Relaxed surfaces of CsNa3In4Te8 (Pccm)

Miller indices refer to the conventional cell with roughly a = 17.0 Å, b = 8.5 Å, c = 7.3 Å. A slab's termination, or an adsorbate's site, needn't be the most stable one. Unless it was free, the lattice is the bulk crystal's, which may come from another functional.

A (100) slab (2 Cs, 8 In, 6 Na and 16 Te atoms), relaxed in r2SCAN+rVV10 with the first 14 atoms held:
32
Lattice="7.2606 0 0 0 8.5747 0 0 0 31.9672" pbc="T T F"
Na 1.815 0 13.691
Na 5.445 0 13.691
In 1.815 4.287 13.691
In 5.445 4.287 13.691
Te 3.63 2.765 15.225
Te 0 5.81 15.225
Te 0 1.538 16.234
Te 3.63 7.036 16.234
Na 1.815 4.287 17.743
Na 5.445 4.287 17.743
In 1.815 0 17.753
In 5.445 0 17.753
Te 3.63 1.622 19.193
Te 0 6.953 19.193
Te 0 1.665 8.045
Te 3.63 6.91 8.045
In 1.815 0 9.404
In 5.445 0 9.404
Na 1.815 4.287 9.911
Na 5.445 4.287 9.911
Te 3.63 1.544 10.979
Te 0 7.031 10.979
Te 0 2.72 12.196
Te 3.63 5.854 12.196
Te 0 2.836 20.389
Te 3.63 5.739 20.389
In 1.815 4.287 22.013
In 5.445 4.287 22.013
Cs 1.815 0 22.17
Cs 5.445 0 22.17
Te 3.63 2.959 23.678
Te 0 5.616 23.678

A (231) slab (10 Cs, 40 In, 30 Na and 80 Te atoms), relaxed in r2SCAN+rVV10 with the first 54 atoms held:
160
Lattice="20.2443 0 0 -8.8003 20.4208 0 0 0 29.7314" pbc="T T F"
In 15.968 0.46 12.455
Te -1.953 10 12.499
Na 1.437 10.676 12.458
Te 14.381 11.676 12.639
Te -6.187 20.173 12.579
Te 18.503 1.657 12.826
Te 7.977 6.194 13.262
Te 3.299 16.595 13.45
Te 3.622 8.098 13.51
In 10.512 7.39 13.634
Na -4.001 17.595 13.63
Te -0.611 18.271 13.589
Te 9.172 1.687 13.713
In 2.467 2.354 13.678
Na 12.589 2.354 13.678
Na 0.135 7.533 13.726
In -1.933 12.564 13.678
Cs 8.189 12.564 13.678
In 5.866 17.739 13.723
Te 5.092 3.402 13.775
Te 4.423 12.058 13.752
Te 0.638 13.699 13.933
Te 14.437 8.287 14.691
In 9.21 4.247 14.902
In -3.235 9.422 14.946
Cs 6.887 9.422 14.946
Te 10.653 9.928 14.872
Na -5.303 14.453 14.898
Te 9.984 18.584 14.85
In -7.635 19.632 14.946
Na 2.487 19.632 14.946
Te 5.904 20.299 14.911
Te 15.687 3.715 15.035
Na -1.167 4.391 14.994
In 4.564 14.596 14.991
Te 11.453 13.888 15.115
Te 11.777 5.391 15.175
Te 7.099 15.792 15.362
Te -3.428 20.329 15.798
Te 1.018 1.813 16.046
Te 0.695 10.31 15.986
Te -3.215 11.986 16.125
In 7.908 1.105 16.17
Cs 5.585 6.279 16.214
In 15.707 6.279 16.214
Na 13.639 11.31 16.166
Te -2.233 15.823 16.249
Na 1.185 16.489 16.214
In 11.307 16.489 16.214
Na 17.775 1.248 16.262
Te 1.819 5.772 16.288
In 3.262 11.453 16.259
Te -6.313 17.538 16.311
Te -1.966 7.413 16.469
Cs 2.031 5.153 8.076
Te -6.931 18.705 8.155
Te 18.275 4.22 8.643
Te -3.341 8.803 8.596
Te -5.586 14.158 8.623
Na -2.289 15.147 9.111
In -4.819 20.091 9.283
In -0.967 10.01 9.365
Te 4.38 2.291 9.515
Te 8.069 0.365 9.638
Te -0.407 12.602 9.554
Cs 0.632 1.728 9.722
Te 3.396 10.579 9.692
In -5.767 16.705 9.785
In -1.902 6.71 9.88
Te 5.177 6.027 9.972
Te 0.74 16.213 9.955
Te 0.659 7.905 10.171
Na 8.925 6.942 10.282
Na -3.609 12.099 10.265
Te -3.299 17.995 10.296
In 5.709 11.896 10.389
Na 4.118 17.149 10.35
In 10.36 1.672 10.454
Te 10.655 12.376 10.597
Te 10.731 4.285 10.676
Te 5.979 14.515 10.743
Te 14.62 2.445 10.984
In 4.894 8.608 11.033
In 13.147 13.599 10.953
Cs 10.788 18.869 11.042
Na 7.3 3.602 11.136
Te 7.455 9.83 11.088
In 0.612 18.807 11.099
In 17.178 3.571 11.165
Te 11.874 7.917 11.204
Te 7.024 18.335 11.216
Na 2.727 13.892 11.334
Te 3.155 20.021 11.41
Na 15.297 8.721 11.501
Te 1.159 4.443 12.247
Cs 9.406 15.62 12.227
Te 13.161 16.142 12.219
In 11.801 10.521 12.336
Te -3.195 14.653 12.274
Na 6.089 0.424 12.366
Na 13.769 5.368 12.449
In 3.772 5.487 12.367
Te 17.196 6.123 12.39
In -0.569 15.726 12.425
Te 11.882 2.055 17.247
Te 8.022 3.638 17.382
Na -0.134 13.315 17.425
Te 3.246 14.006 17.405
In -2.215 18.374 17.421
In 14.476 3.167 17.539
In 1.908 8.303 17.521
Na 12.423 8.369 17.481
Te 7.469 12.303 17.475
Na 7.822 18.654 17.51
Cs 4.281 3.083 17.612
In 10.123 13.36 17.57
Te 4.445 17.979 17.612
Te 0.418 19.435 17.569
Te 9.014 7.713 17.7
Te 4.496 9.422 17.804
Te 18.372 4.034 18.379
Na 10.907 5.021 18.4
Na -1.499 10.021 18.511
Te -5.907 14.121 18.456
Na 6.291 15.286 18.48
Te 14.314 5.781 18.646
Te 9.876 15.969 18.604
In 0.658 5.23 18.823
In -3.306 15.226 18.787
In 13.163 0.098 18.854
In 8.884 10.289 18.923
Te 11.467 11.374 19.001
Cs -5.776 20.295 18.953
Te 15.73 1.198 19.062
Te 15.377 9.389 19.063
Te 10.666 19.732 19.068
In -4.355 11.984 19.304
In -0.392 1.918 19.424
Na 9.667 1.571 19.557
Na 17.212 6.81 19.558
Na 5.193 11.772 19.858
Te 0.729 16.036 19.85
Te 0.618 7.811 19.982
Te -3.242 17.766 19.994
Te 5.203 5.864 20.1
Te -1.972 13.135 20.139
In 3.206 17.399 20.076
In 7.728 7.163 20.169
Te 6.552 1.169 20.416
Te 1.769 3.269 20.498
Te 2.051 11.433 20.644
Cs 12.929 16.86 20.579
In 6.99 3.79 20.671
In 2.506 14.043 20.669
Na -0.289 18.942 20.765
Na 3.688 8.686 20.872
Te 2.928 19.954 21.222
Te 7.466 9.713 21.273
Te 9.303 5.114 21.35
Te 4.794 15.433 21.37

A (210) slab (4 Cs, 16 In, 12 Na and 32 Te atoms), relaxed in r2SCAN+rVV10 with the first 16 atoms held:
64
Lattice="7.2606 0 0 0 24.0352 0 0 0 28.3956" pbc="T T F"
Te 3.63 9.32 13.252
Te 0 2.883 13.355
Te 0 15.088 13.355
Te 3.63 21.015 13.462
Na 1.815 12.238 14.084
Na 5.445 12.238 14.084
Cs 1.815 6.118 14.198
Cs 5.445 6.118 14.198
Na 1.815 18.136 14.198
Na 5.445 18.136 14.198
Na 1.815 -0.002 14.311
Na 5.445 -0.002 14.311
Te 3.63 15.257 14.934
Te 0 9.354 15.04
Te 0 21.183 15.041
Te 3.63 2.916 15.144
Cs 3.625 2.474 7.831
Te 3.487 9.235 8.911
Na 1.852 11.89 8.857
Te 7.253 2.839 9.028
Te 0.136 15.377 8.962
Te 3.655 20.843 9.053
Na 1.871 18.167 9.211
Na 5.508 18.179 9.156
Te 3.621 5.009 10.864
Te 7.158 7.059 10.884
In 5.368 9.207 10.995
In 1.762 9.105 11.131
Te 3.681 12.983 11.12
In 5.555 15.039 11.13
Te 0.009 23.242 11.124
In 1.788 2.914 11.21
In 5.463 2.921 11.216
Te 7.234 11.363 11.237
Te 3.63 0.746 11.33
In 1.853 15.082 11.259
In 1.862 21.196 11.266
In 5.425 21.188 11.285
Te 3.721 17.208 11.426
Te 0.023 18.994 11.509
Te 7.237 17.277 16.887
Te 3.539 19.064 16.97
Te 3.631 11.491 17.065
In 1.835 15.084 17.11
In 5.399 15.075 17.129
In 5.408 21.189 17.137
Te 0.027 0.873 17.158
In 1.797 9.316 17.18
In 5.473 9.323 17.185
In 5.499 3.131 17.264
Te 7.252 13.03 17.271
In 1.705 21.232 17.266
Te 3.58 23.289 17.276
In 1.893 3.029 17.401
Te 0.103 5.177 17.512
Te 3.64 7.227 17.532
Na 1.753 18.092 19.239
Na 5.39 18.104 19.185
Te 3.606 15.428 19.342
Te 0.008 9.397 19.368
Te 7.124 20.894 19.434
Na 5.409 0.346 19.539
Te 3.774 3.001 19.485
Cs 3.636 9.763 20.564

A (411) slab (8 Cs, 32 In, 24 Na and 64 Te atoms), relaxed in r2SCAN+rVV10 with the first 62 atoms held:
128
Lattice="11.2357 0 0 -3.704 27.8359 0 0 0 28.3657" pbc="T T F"
Na -1.605 21.884 11.542
Cs 1.173 1.103 11.669
In 6.791 1.103 11.669
Na -0.679 15.021 11.669
In 4.939 15.021 11.669
Te 2.973 26.114 11.723
Na 0.247 8.158 11.795
In 5.865 8.152 11.787
Te 4.014 19.076 11.78
Te 4.928 12.207 11.881
Te 5.93 5.343 12.113
Te -0.68 18.454 12.254
Te -1.492 25.337 12.314
Te 0.258 11.568 12.366
Te 1.108 4.806 12.521
Te 6.424 23.03 12.493
Te 7.274 16.268 12.647
Te 9.023 2.499 12.7
Te 8.212 9.382 12.76
Te 1.602 22.493 12.901
Te 2.604 15.629 13.133
Te 3.518 8.759 13.233
In 1.667 19.684 13.227
Na 7.285 19.678 13.218
Te 4.558 1.722 13.29
In 2.593 12.815 13.345
Na 8.211 12.815 13.345
In 0.741 26.733 13.345
Cs 6.359 26.733 13.345
In 3.519 5.946 13.463
Na 9.137 5.952 13.471
In -0.679 17.478 14.903
Na 4.939 17.472 14.894
In 0.247 10.609 15.021
Na 5.865 10.609 15.021
In -1.605 24.527 15.021
Cs 4.013 24.527 15.021
In 1.173 3.74 15.139
Na 6.791 3.746 15.147
Te -0.678 14.664 15.132
Te -1.718 21.702 15.075
Te 0.236 7.795 15.233
Te 1.238 0.931 15.465
Te 5.864 14.042 15.606
Te 6.802 7.156 15.719
Te 5.052 20.925 15.666
Te 1.732 18.618 15.845
Te 7.652 0.394 15.873
Te 2.582 11.856 15.999
Te 3.52 4.97 16.112
Te 0.628 25.923 16.052
Te 8.146 18.081 16.253
Te 9.148 11.217 16.485
Te 10.062 4.347 16.585
Na 2.593 15.266 16.571
In 8.211 15.272 16.579
Te 7.398 25.146 16.642
Na 3.519 8.403 16.697
In 9.137 8.403 16.697
Cs 1.667 22.321 16.697
In 7.285 22.321 16.697
Na 4.445 1.54 16.824
Cs 6.119 5.78 7.836
Te 0.106 2.917 8.371
Te -1.515 16.302 8.616
Na 4.231 19.65 8.647
Te -2.386 23.184 8.575
Na 3.305 26.56 8.599
Te -0.763 9.515 8.663
Na 5.125 12.739 8.772
In -2.147 25.919 8.808
Te 1.026 20.435 8.879
Te 3.976 22.876 8.882
Te 0.115 27.298 8.856
Te 6.909 1.949 8.965
Te 4.889 15.937 8.975
In -1.224 19.026 8.959
In 0.425 5.563 9.125
Te 5.716 9.228 9.144
In -0.387 12.214 9.082
Te 1.895 13.58 9.077
Te 2.628 7.049 9.233
Te 6.487 26.735 9.408
Te 7.42 19.829 9.689
In 6.425 23.923 9.808
Cs 3.594 3.316 9.856
Te 8.303 13.06 9.913
In 7.328 17.004 9.914
Na 0.891 23.968 9.942
In 9.111 3.339 10.01
Na 1.841 17.081 10.044
Te 9.116 6.175 10.066
In 8.169 10.239 10.066
Na 2.677 10.337 10.219
In 4.007 21.907 11.549
In 10.069 1.517 16.817
Na 0.163 13.087 18.146
Na 0.999 6.343 18.322
In 5.907 13.185 18.299
Te 4.959 17.249 18.3
In 4.965 20.085 18.356
Na -1.755 27.291 18.424
In 6.748 6.42 18.452
Te 5.773 10.364 18.452
Cs -0.755 20.108 18.509
In 3.946 27.337 18.558
Te 6.655 3.595 18.677
Te 3.884 24.525 18.958
Te 0.211 16.375 19.133
Te 8.36 14.196 19.222
In 2.415 17.861 19.241
Te 0.945 9.844 19.289
In 3.227 11.21 19.284
In 4.064 4.398 19.407
Te 9.186 7.486 19.391
Te 7.167 21.475 19.401
Te 10.099 0.548 19.483
Te 1.813 2.988 19.487
Te -0.979 23.962 19.51
Na 8.95 10.685 19.594
In 1.282 25.341 19.558
Na 9.845 3.774 19.718
Te 4.355 7.122 19.75
Te 3.603 13.909 19.703
Te 5.226 0.24 19.791
Na 7.067 24.7 19.767
Te 2.733 20.507 19.995
Cs 7.956 17.644 20.529

A (221) slab (8 Cs, 32 In, 24 Na and 64 Te atoms), relaxed in r2SCAN+rVV10 with the first 64 atoms held:
128
Lattice="16.8639 0 0 -4.3599 18.3877 0 0 0 28.3413" pbc="T T F"
Na 4.689 8.823 11.635
In 13.121 8.823 11.635
Na -0.617 13.275 11.571
In 7.815 13.284 11.575
In 2.509 18.017 11.635
Cs 10.941 18.017 11.635
In 1.563 4.362 11.694
Na 9.995 4.372 11.699
Te 5.427 14.793 11.72
Te -0.782 5.915 11.937
Te 10.784 10.384 11.895
Te 4.6 1.264 12.054
Te 2.344 11.313 12.288
Te 12.913 2.493 12.373
Te 7.658 6.833 12.354
Te -2.886 15.86 12.407
Te 9.138 1.045 12.553
Te -1.406 10.072 12.606
Te 10.203 14.413 12.587
Te 3.908 5.592 12.672
Te 1.652 15.641 12.906
Te 7.034 10.99 13.024
Te 12.332 6.522 13.065
Te 0.825 2.112 13.241
Na 1.563 8.082 13.325
In 9.995 8.082 13.325
In 4.689 12.543 13.266
Na 13.121 12.533 13.262
In -0.617 17.276 13.325
Cs 7.815 17.276 13.325
Na 6.869 3.631 13.389
In 15.301 3.621 13.385
Na -1.563 7.341 15.016
In 6.869 7.341 15.016
In 1.563 11.802 14.956
Na 9.995 11.792 14.952
In -3.743 16.535 15.016
Cs 4.689 16.535 15.016
Na 3.743 2.889 15.08
In 12.175 2.88 15.075
Te -0.825 13.311 15.101
Te 9.83 4.433 15.318
Te 4.532 8.901 15.276
Te 10.852 18.17 15.435
Te 1.406 5.351 15.735
Te 12.956 9.83 15.669
Te 6.661 1.01 15.754
Te 7.726 14.377 15.788
Te -1.474 17.951 15.934
Te 9.206 8.59 15.987
Te 3.951 12.93 15.968
Te 14.52 4.11 16.053
Te 12.264 14.158 16.287
Te 6.08 5.039 16.446
Te 0.782 9.508 16.405
Te 11.437 0.63 16.622
In -1.563 11.061 16.647
Na 6.869 11.051 16.643
In 3.743 6.6 16.706
Na 12.175 6.6 16.706
Cs 1.563 15.793 16.706
In 9.995 15.793 16.706
Na 0.617 2.148 16.77
In 9.049 2.138 16.766
Cs 4.989 1.243 7.748
Te 11.718 16.155 8.268
Te 0.007 11.892 8.502
Te 10.536 2.907 8.606
Te 5.455 7.559 8.634
Na 6.036 14.749 8.595
Na -0.384 5.844 8.74
Na 11.332 10.153 8.687
In 12.959 1.646 8.876
In 2.434 10.655 8.893
Te 4.825 11.775 8.885
Te 8.584 12.707 8.904
In -2.734 14.97 8.906
Te 15.345 2.798 9.016
Te 2.277 4.019 8.962
Te 13.898 8.2 8.961
Te -0.288 15.998 8.984
Te 3.323 17.364 8.995
In 7.802 6.17 9.079
Te 10.259 7.155 9.061
Te 7.881 17.396 9.439
Te 1.695 8.11 9.748
Cs 1.579 0.46 9.792
Te 6.943 3.645 9.85
Te 13.261 12.497 9.845
In 9.863 0.493 9.871
In -0.708 9.592 9.914
In 10.878 14.021 9.87
Na 2.544 14.17 9.945
In 4.598 5.232 9.964
Na 13.162 5.149 10.14
Na 7.939 9.629 10.115
Na 8.925 5.794 18.227
Na 3.702 10.273 18.201
Na 14.32 1.253 18.396
In 0.708 5.83 18.428
In 12.266 10.191 18.377
In 5.986 1.402 18.471
Te 3.603 2.925 18.496
Te 9.921 11.778 18.492
In 7.001 14.93 18.47
Cs -1.579 14.962 18.549
Te -1.695 7.313 18.593
Te 4.623 16.414 18.903
Te 6.605 8.268 19.28
In 9.062 9.253 19.263
Te 1.519 12.625 19.325
Te 9.181 16.446 19.346
In 2.734 0.453 19.435
Te 8.28 2.716 19.437
In 14.43 4.768 19.448
Te 2.966 7.223 19.38
Te -2.277 11.404 19.379
Te -4.072 17.813 19.357
Te 12.039 3.648 19.456
In 3.905 13.777 19.466
Na 0.384 9.579 19.601
Na 10.828 0.674 19.746
Na 5.532 5.27 19.654
Te 11.409 7.864 19.708
Te 6.327 12.516 19.735
Te -0.007 3.531 19.839
Te 0.786 17.656 20.074
Cs 11.875 14.179 20.593

A (211) slab (6 Cs, 24 In, 18 Na and 48 Te atoms), relaxed in r2SCAN+rVV10 with the first 36 atoms held:
96
Lattice="11.2357 0 0 -1.852 20.1594 0 0 0 30.5972" pbc="T T F"
Te 3.454 15.251 12.819
Te 5.866 11.657 12.898
Te 1.238 1.862 13.15
Te 10.062 5.456 13.071
Te 1.172 11.227 13.551
Te 7.652 1.491 13.713
Na 1.173 7.795 14.141
In 6.791 7.795 14.141
In 3.519 12.711 14.06
Na 9.137 12.702 14.054
In 0.247 17.875 14.141
Cs 5.865 17.875 14.141
Na 4.445 2.888 14.229
In 10.063 2.879 14.223
Te 9.126 9.297 14.649
Te 2.48 19.535 14.649
Te 0.134 15.229 15.132
Te 6.78 5.212 15.277
Te 4.456 8.856 15.32
Te 9.25 18.998 15.465
Te 2.11 4.77 15.948
Te 6.904 14.692 15.948
In 1.173 11.188 16.374
Na 6.791 11.179 16.368
Na 2.099 1.365 16.543
In 7.717 1.356 16.537
In 4.445 6.272 16.456
Na 10.063 6.272 16.456
Cs 3.519 16.352 16.456
In 9.137 16.352 16.456
Te 3.584 12.576 16.884
Te 10.064 2.84 17.046
Te 9.998 12.205 17.447
Te 1.174 8.611 17.527
Te 5.37 2.41 17.699
Te 5.93 18.975 17.779
Te 8.339 18.252 7.928
Cs 1.352 0.855 8.735
Te 3.59 8.99 8.683
Te 5.626 14.318 8.912
Te 1.105 4.625 9.077
In 7.587 16.229 9.39
Na 5.78 11.08 9.602
Te 2.258 12.791 9.66
Na 2.913 15.912 9.705
Te 8.966 2.726 9.795
In 2.848 6.693 9.771
Na 9.473 5.9 9.855
In 0.311 11.052 10.041
In 6.854 1.161 10.153
Te 4.763 18.554 10.406
Te 0.143 8.362 10.636
Te 8.941 11.825 10.697
Te 4.338 2.013 10.912
Te 6.747 7.649 11.311
Te 0.33 17.79 11.289
Cs 8.281 19.567 11.586
In 5.849 14.217 11.711
In 8.991 9.262 11.839
Na 0.403 14.334 11.842
In 2.504 19.488 11.836
In 1.177 4.364 11.885
Na 3.672 9.394 11.888
Na 7.084 4.39 12.077
Te 8.231 15.685 12.095
Te 3.431 5.96 12.434
Te 7.805 8.108 18.164
Na 4.152 9.677 18.521
Te 1.153 18.542 18.502
Na 7.564 4.673 18.71
In 10.059 9.703 18.712
In 2.245 4.806 18.758
In 6.879 14.739 18.761
Na 8.981 19.893 18.756
In 3.535 20.01 18.886
Cs 1.103 14.659 19.011
Te 4.489 6.419 19.286
Te 9.053 16.436 19.308
Te 6.898 12.054 19.685
Te 2.295 2.243 19.9
Te -0.143 5.706 19.962
Te 4.621 15.672 20.191
In 4.382 12.907 20.444
In 10.925 3.015 20.557
Na 1.763 8.167 20.742
In 8.387 7.374 20.827
Te 2.27 11.341 20.803
Te 8.978 1.276 20.937
Na 6.47 18.314 20.892
Na 5.456 2.988 20.995
In 1.796 17.997 21.207
Te 10.131 9.442 21.52
Te 3.758 19.909 21.686
Te 7.645 5.077 21.915
Cs 9.884 13.213 21.862
Te 1.045 15.975 22.67

A (401) slab (6 Cs, 24 In, 18 Na and 48 Te atoms), relaxed in r2SCAN+rVV10 with the first 34 atoms held:
96
Lattice="8.5747 0 0 0 33.5716 0 0 0 26.5495" pbc="T T F"
Te 7.036 15.511 11.075
Te 1.538 24.342 11.832
Te 2.899 32.736 11.834
Te 2.765 16.017 11.948
Te 1.622 7.745 12.158
In 0 26.675 12.236
Na 4.287 26.669 12.227
Cs 0 1.57 12.364
In 4.287 1.57 12.364
Na 0 18.356 12.364
In 4.287 18.356 12.364
In 0 10.038 12.492
Na 4.287 10.043 12.502
Te 1.622 28.967 12.571
Te 2.765 20.696 12.78
Te 2.899 3.976 12.895
Te 1.538 12.37 12.896
Te 7.036 21.202 13.653
Te 5.676 29.596 13.655
Te 5.81 12.876 13.769
Te 6.953 4.605 13.979
Na 4.287 23.529 14.048
In 0 23.534 14.057
Na 0 15.216 14.185
In 4.287 15.216 14.185
Cs 0 32.001 14.185
In 4.287 32.001 14.185
In 0 6.897 14.313
Na 4.287 6.902 14.323
Te 6.953 25.827 14.392
Te 5.81 17.555 14.601
Te 5.676 0.836 14.716
Te 7.036 9.229 14.717
Te 1.538 18.061 15.474
Cs 0.067 10.434 7.1
Te 3.099 5.676 8.206
Te 1.757 30.541 8.214
Te 2.644 22.224 8.275
Te 1.519 13.926 8.42
Te 1.514 1.734 8.614
Te 2.988 27.016 8.843
Na 4.063 0 8.934
Na 0.396 25.293 8.927
Te 1.347 18.77 8.957
In 0.531 32.889 9.011
Na 3.886 16.985 9.061
Te 3.084 10.562 9.155
In 3.868 24.544 9.173
In 0.429 16.315 9.315
In 3.658 7.992 9.559
Te 6.978 27.413 10.037
Te 5.756 2.358 10.094
Cs 8.555 4.942 10.135
Te 5.88 19.058 10.149
In 0.07 29.67 10.3
Te 6.934 10.829 10.354
In 4.242 21.326 10.419
Na 4.118 29.739 10.452
Te 6.95 31.977 10.528
In 4.308 4.723 10.567
Na 0.24 21.476 10.559
In 8.541 13.103 10.676
Na 4.085 13.097 10.83
Te 5.91 23.602 10.796
Te 5.689 7.128 11.276
Te 2.886 26.444 15.274
Na 4.489 20.474 15.719
Te 2.665 9.97 15.754
In 0.034 20.469 15.874
Te 1.625 1.595 16.022
Na 8.335 12.096 15.991
In 4.266 28.849 15.982
Na 4.456 3.832 16.097
In 4.333 12.246 16.13
In 8.504 3.902 16.25
Te 1.641 22.743 16.196
Te 2.694 14.514 16.401
Cs 0.02 28.629 16.415
Te 1.597 6.158 16.512
Te 2.819 31.214 16.456
In 4.917 25.579 16.99
In 8.146 17.257 17.234
In 4.707 9.028 17.376
Te 5.491 23.009 17.395
In 8.044 0.683 17.539
Na 4.689 16.586 17.488
Na 4.512 0 17.616
Na 8.179 8.278 17.622
Te 7.228 14.801 17.593
Te 5.586 6.556 17.706
Te 7.061 31.838 17.935
Te 7.056 19.646 18.129
Te 6.818 3.03 18.335
Te 5.931 11.348 18.274
Te 5.475 27.896 18.344
Cs 8.508 23.138 19.45

A (131) slab (8 Cs, 32 In, 24 Na and 64 Te atoms), relaxed in r2SCAN+rVV10 with the first 54 atoms held:
128
Lattice="18.3386 0 0 -8.6239 21.7624 0 0 0 28.153" pbc="T T F"
Te 2.68 0.423 12.082
Na 7.013 4.596 12.106
Cs 16.183 4.596 12.106
In 2.701 15.477 12.106
In 11.871 15.477 12.106
Te 2.523 8.873 12.266
Te 14.221 1.363 12.485
Te 8.185 20.014 12.541
Te 2.012 12.787 12.61
In 10.743 6.074 12.74
Na 6.422 16.951 12.738
In 1.846 6.182 12.786
Na -2.456 17.067 12.788
Te 1.954 21.231 12.916
Te -1.632 10.893 13.041
Te -4.22 14.004 12.985
Te 10.067 3.383 13.26
Na 5.576 7.66 13.42
Cs 14.745 7.66 13.42
Te 9.909 11.833 13.444
In 1.264 18.541 13.42
In 10.433 18.541 13.42
Te 6.324 1.417 13.751
Te 3.96 4.597 13.78
Te 9.623 15.856 13.779
In 9.306 9.138 14.053
In 0.409 9.246 14.1
Na 4.984 20.015 14.052
Na -3.893 20.131 14.101
Te 0.092 2.528 14.374
Te 5.755 13.787 14.373
Te 3.391 16.967 14.402
Te -0.195 6.551 14.709
Na 4.139 10.724 14.733
Cs 13.308 10.724 14.733
In -0.173 21.605 14.733
In 8.996 21.605 14.733
Te -0.352 15.001 14.893
Te 11.347 7.491 15.112
Te 13.934 4.38 15.168
Te -0.863 18.915 15.237
Na 12.171 1.317 15.365
Na 3.293 1.433 15.415
In 7.869 12.202 15.367
In -1.029 12.31 15.413
Te 7.703 5.597 15.543
Te -7.094 20.132 15.612
Te -4.506 17.021 15.668
Te 7.192 9.511 15.887
In 7.013 2.907 16.047
In 16.183 2.907 16.047
Na 2.701 13.788 16.047
Cs 11.871 13.788 16.047
Te 7.035 17.961 16.071
Te 6.772 21.251 8.141
Cs -6.571 17.477 8.166
Te 3.227 10.926 8.519
Te -2.493 12.473 9.089
Te 11.247 1.408 9.209
Na 2.091 7.442 9.239
In 6.875 18.909 9.565
Te 5.568 2.788 9.734
Te 8.508 16.83 9.732
Te 11.181 14.01 9.779
Te 5.092 6.638 9.857
In 4.977 9.275 9.912
In -2.868 9.881 9.987
Na 1.392 19.92 9.983
Te -1.106 7.891 10.085
In 4.834 21.711 10.135
Te 4.767 15.215 10.258
Na 0.582 10.667 10.428
Cs 17.754 1.247 10.472
Te 1.203 4.693 10.464
Na 9.618 10.498 10.59
In -4.881 12.619 10.618
In 4.094 12.554 10.671
Te 12.706 5.674 10.791
Te -1.764 19.986 10.82
In 5.181 0.288 10.871
Te 12.834 9.87 10.901
Te 4.383 19.015 10.863
Na 8.553 1.215 11.146
Te 0.473 16.979 11.182
In 12.152 2.989 11.377
Na 7.893 14.138 11.435
In 3.341 3.143 11.451
Te 6.333 11.023 11.59
Te -5.655 18.167 11.736
Te 8.604 7.667 11.777
Na -1.001 13.847 11.804
Na 10.716 4.537 16.349
Te 15.37 0.217 16.417
Te 1.111 10.717 16.376
Te 3.382 7.361 16.563
Na 1.821 4.246 16.718
In 6.373 15.241 16.702
In -2.437 15.395 16.776
Te 9.242 1.405 16.971
Na 1.162 17.169 17.007
Te -3.119 8.514 17.252
In 4.534 18.096 17.282
Te 2.855 20.16 17.333
Te -3.292 21.131 17.29
Te -2.991 12.71 17.362
In 5.62 5.83 17.482
In 14.596 5.765 17.535
Na 0.096 7.886 17.563
Na 9.132 7.717 17.725
Te 8.511 13.691 17.689
Cs 10.3 17.137 17.681
Te 4.948 3.168 17.895
In -3.744 18.435 18.018
Te 10.82 10.493 18.068
In 12.583 8.503 18.166
In 4.738 9.109 18.241
Na -0.301 20.226 18.17
Te 4.623 11.746 18.296
Te 1.207 1.554 18.421
Te -1.466 4.374 18.374
Te 4.147 15.596 18.419
In -5.784 21.237 18.588
Na 7.624 10.942 18.914
Te -1.532 16.975 18.944
Te 12.207 5.911 19.064
Te 6.487 7.458 19.634
Cs 16.286 0.907 19.987
Te -5.681 18.895 20.012

A (011) slab (4 Cs, 16 In, 12 Na and 32 Te atoms), relaxed in r2SCAN+rVV10 with the first 16 atoms held:
64
Lattice="11.2357 0 0 0 16.8401 0 0 0 28.3515" pbc="T T F"
Te 4.332 1.666 13.731
Te 10.064 5.878 13.828
Te 4.434 9.954 13.818
Te 10.128 13.922 13.882
In 2.099 0 14.219
Cs 7.717 0 14.219
Na 2.099 4.369 14.219
In 7.717 4.358 14.219
In 2.099 8.42 14.219
Na 7.717 8.42 14.219
Na 2.099 12.471 14.219
In 7.717 12.482 14.219
Te 5.37 5.878 14.61
Te 11 9.954 14.62
Te 5.306 13.922 14.556
Te 11.102 1.666 14.707
Te 9.191 1.848 7.851
Cs 1.523 16.581 7.87
In 0.587 3.599 8.236
Te 3.77 13.428 8.278
Na 7.632 4.475 8.855
Te 10.094 13.785 8.983
Te 4.472 1.856 9.119
Te 10.261 6.133 9.109
In 7.07 0.882 9.223
In 1.426 12.801 9.265
Na 1.34 8.175 9.432
Te 6.709 7.112 10.44
Te 6.776 15.458 10.814
Te 1.316 2.913 11.147
Na 4.91 12.822 11.147
Cs 10.262 0.028 11.247
Te 1.017 10.782 11.157
Na 9.512 8.265 11.341
In 4.425 0.094 11.386
In 10.267 4.449 11.383
In 9.954 12.442 11.434
Na 4.621 4.029 11.476
Te 7.825 2.971 11.73
Te 7.617 10.934 11.87
Te 2.257 15.195 11.882
Te 2.191 6.719 12.012
In 4.853 7.527 12.28
In 5.019 11.603 16.156
Te 7.678 10.866 16.531
Te 2.039 15.134 16.471
Te 7.715 2.958 16.613
In 10.843 16.462 16.594
Te 2.119 7.087 16.768
Na 11.032 4.587 16.896
Na 10.749 12.801 16.898
Te 2.829 3.094 17.107
In 5.235 4.331 17.13
In 0.873 9.537 17.186
Cs 5.191 0.104 17.517
Te 8.747 15.23 17.716
Te 8.463 6.725 17.873
Te 2.922 11.443 17.878
Na 4.448 8.679 18.643
Te 6.134 6.012 19.175
In 8.39 9.157 19.175
Na 8.122 12.557 19.347
Te 10.801 10.504 19.433
Te 6.39 10.278 20.516
